Relaxed structures: R32 Ni3Se2(10-11) on C2/m TaAs2(20-1)

8 cells of Ni3Se2(10-11) on 6 of TaAs2(20-1), with [01-1-1] along [1-32]; the film is strained by +1.7% and −2.7% in the plane and +0.6% along its normal. The learned potential PET-MAD placed the film on the substrate, for up to three pairs of terminations. DFT then relaxed up to 6 Å on each side of the interface, with the rest of the substrate held and the rest of the film rigid, and the same atoms of each slab alone.

The interface (72 As, 72 Ni, 48 Se and 36 Ta atoms), relaxed in r2SCAN+rVV10:
228
Lattice="-5.1092 6.8015 0 -15.3275 -6.8015 0 0 0 38.4" pbc="T T F"
As -18.733 -0.665 6.758
As -15.327 -0.664 6.758
As -11.921 -0.664 6.758
As -8.514 -0.664 6.758
As -5.108 -0.664 6.758
As -1.702 -0.664 6.758
As -15.326 -4.424 6.962
As -11.92 -4.424 6.962
As -13.623 2.377 6.962
As -10.217 2.377 6.962
As -6.811 2.377 6.962
As -3.405 2.377 6.962
Ta -17.033 -2.541 7.644
Ta -13.627 -2.541 7.644
Ta -10.221 -2.541 7.644
Ta -6.815 -2.541 7.644
Ta -8.518 4.26 7.644
Ta -5.112 4.26 7.644
Ta -15.328 -6.531 8.677
Ta -17.031 0.27 8.677
Ta -13.625 0.27 8.677
Ta -10.219 0.27 8.677
Ta -6.813 0.27 8.677
Ta -3.407 0.27 8.677
As -13.627 -4.592 9.28
As -15.33 2.209 9.28
As -11.924 2.209 9.28
As -8.517 2.209 9.28
As -5.111 2.209 9.28
As -1.705 2.209 9.28
As -18.733 -1.692 9.541
As -15.327 -1.692 9.541
As -11.921 -1.692 9.541
As -8.514 -1.692 9.541
As -5.108 -1.692 9.541
As -6.811 5.11 9.541
As -15.328 -6.798 11.403
As -17.031 0.003 11.403
As -13.624 0.003 11.403
As -10.218 0.003 11.403
As -6.812 0.003 11.403
As -3.406 0.003 11.403
As -17.031 -3.907 11.623
As -13.624 -3.907 11.623
As -10.218 -3.907 11.623
As -11.921 2.894 11.623
As -8.515 2.894 11.623
As -5.109 2.894 11.623
Ta -18.734 -1.956 12.223
Ta -15.328 -1.956 12.223
Ta -11.921 -1.956 12.223
Ta -8.515 -1.956 12.223
Ta -5.109 -1.956 12.223
Ta -6.812 4.845 12.223
Ta -13.624 -5.959 13.325
Ta -15.328 0.843 13.325
Ta -11.921 0.843 13.325
Ta -8.515 0.843 13.325
Ta -5.109 0.843 13.325
Ta -1.703 0.843 13.325
As -15.328 -4.008 13.925
As -11.921 -4.008 13.925
As -13.624 2.794 13.925
As -10.218 2.794 13.925
As -6.812 2.794 13.925
As -3.406 2.794 13.925
As -17.03 -1.111 14.146
As -13.622 -1.11 14.135
As -6.805 -1.11 14.143
As -3.401 -1.11 14.135
As -10.215 -1.104 14.17
As -5.106 5.695 14.159
As -8.51 0.548 16.039
As -18.767 0.573 16.032
As -15.327 0.63 16.023
As -11.902 0.563 16.031
As -5.087 0.593 16.04
As -1.677 0.562 16.046
As -15.35 -3.331 16.296
As -11.904 -3.314 16.261
As -8.507 -3.3 16.264
As -10.177 3.456 16.283
As -6.783 3.464 16.28
As -3.386 3.472 16.281
Ta -17.047 -1.382 16.85
Ta -3.396 -1.389 16.815
Ta -13.612 -1.341 16.832
Ta -10.225 -1.425 16.947
Ta -6.779 -1.362 16.857
Ta -5.092 5.4 16.916
Ta -17.067 1.447 17.892
Ta -10.203 1.378 17.889
Ta -13.607 1.487 17.937
Ta -3.352 1.451 17.94
Ta -15.335 -5.381 17.988
Ta -6.794 1.441 17.97
As -13.64 -3.442 18.457
As -11.825 3.33 18.546
As -15.338 -0.383 18.558
As -8.575 3.276 18.595
As -1.754 -0.58 18.747
As -5.013 -0.459 18.672
As -5.042 3.257 18.692
As -10.262 -3.502 18.796
As -16.935 -3.388 18.758
As -8.462 -0.478 18.764
As -18.716 -0.439 18.798
As -12.045 -0.385 18.871
Ni -10.257 3.024 20.283
Ni -13.855 -5.772 20.581
Se -6.842 1.551 20.827
Ni -13.255 0.232 20.921
Ni -4.594 2.245 20.859
Se -13.074 -3.581 20.99
Ni -16.56 -2.479 21.008
Se -4.263 -1.685 21.011
Ni -7.803 -0.572 21.04
Se -15.579 -0.343 21.02
Ni -7.07 5.612 20.997
Ni -10.787 -3.202 21.061
Se -0.816 0.88 21.052
Se -12.432 2.436 21.119
Se -3.494 4.213 21.149
Se -9.982 -1.088 21.254
Ni -16.834 1.462 21.942
Ni -8.05 3.344 21.908
Ni -5.483 0.013 22.031
Ni -14.252 -1.9 22.072
Ni -11.065 0.803 22.066
Ni -2.238 2.424 22.105
Ni -4.753 5.929 22.092
Ni -8.556 -2.705 22.187
Ni -5.934 2.281 23.04
Ni -12.228 -2.955 23.141
Ni -3.411 -1.161 23.123
Ni -14.755 0.447 23.112
Se -6.405 4.598 23.087
Ni -15.408 -5.423 23.177
Se -10.152 -4.07 23.204
Se -15.885 -3.124 23.212
Ni -18.009 -2.04 23.197
Se -6.95 -1.373 23.198
Se -12.663 -0.581 23.176
Ni -9.086 -0.333 23.22
Se -18.402 0.29 23.187
Se -3.831 1.173 23.154
Se -9.466 2.03 23.193
Ni -11.566 3.086 23.166
Se -13.147 -3.525 25.225
Se -4.211 -1.82 25.231
Se -15.687 -0.124 25.22
Se -1.011 0.721 25.235
Se -6.761 1.598 25.2
Ni -4.486 1.987 25.25
Se -12.492 2.422 25.233
Se -3.584 4.12 25.247
Ni -7.029 5.38 25.239
Ni -14.026 -5.674 25.257
Ni -10.845 -3.156 25.264
Ni -16.593 -2.268 25.272
Se -9.97 -0.994 25.257
Ni -7.656 -0.558 25.278
Ni -13.386 0.266 25.254
Ni -10.198 2.828 25.272
Ni -11.811 -5.213 26.297
Ni -8.618 -2.662 26.297
Ni -14.366 -1.812 26.297
Ni -5.425 -0.111 26.297
Ni -11.173 0.739 26.297
Ni -2.232 2.439 26.297
Ni -7.979 3.289 26.297
Ni -4.786 5.84 26.297
Ni -15.486 -5.461 27.348
Ni -12.293 -2.91 27.348
Ni -18.041 -2.06 27.348
Ni -3.352 -1.21 27.348
Ni -9.1 -0.36 27.348
Ni -14.848 0.49 27.348
Ni -5.907 2.191 27.348
Ni -11.654 3.041 27.348
Se -10.168 -3.98 27.392
Se -15.916 -3.13 27.392
Se -6.975 -1.43 27.392
Se -12.723 -0.58 27.392
Se -18.471 0.271 27.392
Se -3.782 1.121 27.392
Se -9.53 1.971 27.392
Se -6.336 4.522 27.392
Ni -14.042 -5.699 29.434
Se -13.203 -3.509 29.425
Ni -10.849 -3.149 29.434
Ni -16.597 -2.299 29.434
Se -4.262 -1.809 29.425
Se -10.01 -0.959 29.425
Ni -7.656 -0.598 29.434
Se -15.758 -0.109 29.425
Ni -13.404 0.252 29.434
Se -1.069 0.742 29.425
Se -6.816 1.592 29.425
Ni -4.463 1.952 29.434
Se -12.564 2.442 29.425
Ni -10.21 2.803 29.434
Se -3.623 4.142 29.425
Ni -7.017 5.353 29.434
Ni -11.879 -5.177 30.534
Ni -8.686 -2.627 30.534
Ni -14.434 -1.777 30.534
Ni -5.493 -0.076 30.534
Ni -11.24 0.774 30.534
Ni -2.3 2.474 30.534
Ni -8.047 3.325 30.534
Ni -4.854 5.875 30.534
Ni -15.478 -5.276 31.384
Ni -12.285 -2.726 31.384
Ni -18.032 -1.876 31.384
Ni -3.344 -1.025 31.384
Ni -9.091 -0.175 31.384
Ni -14.839 0.675 31.384
Ni -5.898 2.375 31.384
Ni -11.646 3.225 31.384
Se -10.297 -3.898 31.709
Se -16.045 -3.048 31.709
Se -7.104 -1.347 31.709
Se -12.852 -0.497 31.709
Se -18.6 0.353 31.709
Se -3.911 1.203 31.709
Se -9.659 2.054 31.709
Se -6.466 4.604 31.709

The strained slab of R32 Ni3Se2(10-11) alone (72 Ni and 48 Se atoms), relaxed in r2SCAN+rVV10:
120
Lattice="-5.1092 6.8015 0 -15.3275 -6.8015 0 0 0 24" pbc="T T F"
Se -12.961 -3.461 6.622
Se -4.02 -1.761 6.622
Se -9.768 -0.911 6.621
Se -15.516 -0.06 6.621
Se -0.827 0.79 6.621
Se -6.575 1.64 6.621
Se -12.323 2.49 6.621
Se -3.382 4.191 6.621
Ni -13.943 -5.506 6.9
Ni -10.75 -2.956 6.9
Ni -16.498 -2.106 6.9
Ni -7.557 -0.405 6.9
Ni -13.305 0.445 6.9
Ni -4.364 2.145 6.9
Ni -10.112 2.995 6.9
Ni -6.918 5.546 6.9
Ni -11.677 -5.179 7.743
Ni -8.484 -2.628 7.743
Ni -14.231 -1.778 7.743
Ni -5.291 -0.077 7.743
Ni -11.038 0.772 7.743
Ni -2.097 2.473 7.743
Ni -7.845 3.323 7.743
Ni -4.652 5.874 7.743
Ni -15.441 -5.46 8.837
Ni -12.247 -2.91 8.837
Ni -17.995 -2.06 8.837
Ni -3.306 -1.209 8.837
Ni -9.054 -0.359 8.837
Ni -14.801 0.491 8.837
Ni -5.861 2.191 8.837
Ni -11.608 3.041 8.837
Se -10.061 -3.96 8.886
Se -15.809 -3.11 8.886
Se -6.868 -1.409 8.886
Se -12.616 -0.559 8.886
Se -18.364 0.291 8.886
Se -3.675 1.141 8.886
Se -9.423 1.991 8.886
Se -6.229 4.542 8.886
Ni -14.007 -5.674 10.935
Se -13.111 -3.523 10.919
Ni -10.814 -3.124 10.935
Ni -16.562 -2.274 10.935
Se -4.17 -1.823 10.919
Se -9.918 -0.973 10.919
Ni -7.621 -0.573 10.935
Se -15.666 -0.123 10.919
Ni -13.368 0.277 10.935
Se -0.977 0.728 10.919
Se -6.725 1.578 10.919
Ni -4.428 1.977 10.935
Se -12.473 2.428 10.919
Ni -10.175 2.827 10.935
Se -3.532 4.128 10.919
Ni -6.982 5.378 10.935
Ni -11.774 -5.21 11.983
Ni -8.581 -2.659 11.983
Ni -14.329 -1.809 11.983
Ni -5.388 -0.108 11.983
Ni -11.136 0.742 11.983
Ni -2.195 2.442 11.983
Ni -7.942 3.292 11.983
Ni -4.749 5.843 11.983
Ni -15.449 -5.458 13.034
Ni -12.256 -2.907 13.034
Ni -18.004 -2.057 13.034
Ni -3.315 -1.207 13.034
Ni -9.063 -0.357 13.034
Ni -14.81 0.493 13.034
Ni -5.869 2.194 13.034
Ni -11.617 3.044 13.034
Se -10.131 -3.977 13.078
Se -15.879 -3.127 13.078
Se -6.938 -1.427 13.078
Se -12.686 -0.576 13.078
Se -18.434 0.274 13.078
Se -3.745 1.124 13.078
Se -9.492 1.974 13.078
Se -6.299 4.525 13.078
Ni -14.005 -5.696 15.12
Se -13.166 -3.506 15.111
Ni -10.812 -3.146 15.12
Ni -16.56 -2.295 15.12
Se -4.225 -1.806 15.111
Se -9.973 -0.956 15.111
Ni -7.619 -0.595 15.12
Se -15.72 -0.105 15.111
Ni -13.367 0.255 15.12
Se -1.032 0.745 15.111
Se -6.779 1.595 15.111
Ni -4.426 1.955 15.12
Se -12.527 2.445 15.111
Ni -10.173 2.806 15.12
Se -3.586 4.146 15.111
Ni -6.98 5.356 15.12
Ni -11.842 -5.174 16.22
Ni -8.649 -2.624 16.22
Ni -14.397 -1.773 16.22
Ni -5.456 -0.073 16.22
Ni -11.203 0.777 16.22
Ni -2.262 2.477 16.22
Ni -8.01 3.328 16.22
Ni -4.817 5.878 16.22
Ni -15.441 -5.273 17.07
Ni -12.248 -2.723 17.07
Ni -17.995 -1.872 17.07
Ni -3.306 -1.022 17.07
Ni -9.054 -0.172 17.07
Ni -14.802 0.678 17.07
Ni -5.861 2.378 17.07
Ni -11.609 3.229 17.07
Se -10.26 -3.895 17.396
Se -16.008 -3.045 17.396
Se -7.067 -1.344 17.396
Se -12.815 -0.494 17.396
Se -18.563 0.356 17.396
Se -3.874 1.206 17.396
Se -9.622 2.057 17.396
Se -6.429 4.607 17.396
